Relaxed crystal structures

Ta4Co4AlGe3 (P-43m), relaxed in r2SCAN:
{"group": "P-43m", "cell": {"a": 5.68}, "sites": [["Al", "1a", 0, 0, 0], ["Ge", "3c", 0, 0.5, 0.5], ["Ta", "1b", 0.5, 0.5, 0.5], ["Ta", "3d", 0.5, 0, 0], ["Co", "4e", 0.2512, 0.2512, 0.2512]]}

Ta10Co10AlGe9 (P-4), relaxed in r2SCAN:
{"group": "P-4", "cell": {"a": 8.966, "c": 5.67}, "sites": [["Al", "1a", 0, 0, 0], ["Ge", "4h", 0.4001, 0.1999, 0.0001], ["Ge", "4h", 0.2996, 0.8999, 0.4999], ["Ge", "1d", 0.5, 0.5, 0.5], ["Ta", "1b", 0, 0, 0.5], ["Ta", "4h", 0.4009, 0.2, 0.5006], ["Ta", "4h", 0.2999, 0.8998, -0.0001], ["Ta", "1c", 0.5, 0.5, 0], ["Co", "4h", 0.2015, 0.1006, 0.2506], ["Co", "4h", 0.5999, 0.3007, 0.2503], ["Co", "2g", 0, 0.5, 0.2505]]}

Ta7Co8AlGe8 (F-43m), relaxed in r2SCAN:
{"group": "F-43m", "cell": {"a": 11.325}, "sites": [["Al", "4a", 0, 0, 0], ["Ta", "4b", 0.5, 0.5, 0.5], ["Ta", "24g", -0.0003, 0.25, 0.25], ["Ge", "24f", 0.2489, 0, 0], ["Ge", "4c", 0.25, 0.25, 0.25], ["Ge", "4d", 0.75, 0.75, 0.75], ["Co", "16e", 0.1257, 0.1257, 0.1257], ["Co", "16e", 0.6251, 0.6251, 0.6251]]}
